Computed properties of Ag3Te2 (P4mm)

The starting structure is a guess, made by putting other elements into another crystal's structure, and relaxing or resizing it with learned potentials.

r2SCAN: meta-GGA DFT (our DFT code), gave the structure
HSE06: hybrid DFT (our DFT code), relaxed for itself

Computing times, on virtual CPUs of a shared AMD EPYC server
Method | k-points | One run
r2SCAN (our DFT code) | 10×10×6 | 66 s on 1 CPU
MS1 (VASP) | 10×10×6 | not given
SCAN (GPAW) | 10×10×6 | not given
HSE06 (our DFT code) | 8×8×5 | 56 s on 6 CPUs
HSEsol+SOC (our DFT code) | 8×8×5 | 2.3 min on 16 CPUs
One run is the wall time to compute the 5-atom cell from scratch, at fixed geometry with those k-points, plus any analysis of its bands, orbitals and charges, which differs between methods.

The plasma energy is the unscreened one, from the bands' slopes on the Fermi surface, which was sampled on a fine grid of its own, and not on the k-mesh. It is not the plasmon's energy, which is shifted by transitions between bands. Among metals that have been measured, Drude fits to optical data mostly come within 10% of such values for simple and noble metals. They are up to about 40% lower for transition metals and their compounds, and lower still for strongly correlated ones. The mean over directions is a root mean square. The resistivity is only the part that phonons cause in a perfect, ordered crystal, by the Boltzmann equation with harmonic phonons and no thermal expansion. In tests, half of 74 compounds measured 1.1 to 2 times r2SCAN's value, or 1.2 to 2.1 times PBEsol's, in part from their defects. A quarter measured more, carbides often several times as much, and a few about a third less than was computed. The mean over directions is the inverse of the mean conductivity, and is near a polycrystal's value. HSE06 tends to make a metal's bands too wide and its moments too large, so a GGA is often nearer to measurement.

data_Ag3Te2
_symmetry_space_group_name_H-M 'P4mm'
_symmetry_Int_Tables_number 99
_cell_length_a 4.345
_cell_length_b 4.345
_cell_length_c 6.646
_cell_angle_alpha 90
_cell_angle_beta 90
_cell_angle_gamma 90
loop_
_atom_site_label
_atom_site_fract_x
_atom_site_fract_y
_atom_site_fract_z
Ag1 0 0 0.0048
Ag2 0 0.5 0.3099
Te1 0 0 0.578
Te2 0.5 0.5 0.005

Property | r2SCAN | HSE06
Formation energy (eV/atom) | −0.048 | −0.077
Volume per atom (Å³) | 25.09 | 25.32
Resistivity from phonons at 300 K (mean over directions), in μΩ cm | 39.9 | n/a
Drude plasma energy (mean over directions), in eV | 3.28 | n/a

It has no band gap in r2SCAN. It has none in HSE06 or HSEsol+SOC either.

At 0 K, r2SCAN finds no imaginary vibration in a supercell of 90 atoms, though the machine-learned potential SevenNet-0 finds it unstable, with imaginary vibration in a supercell of 40 atoms (down to 28i cm⁻¹).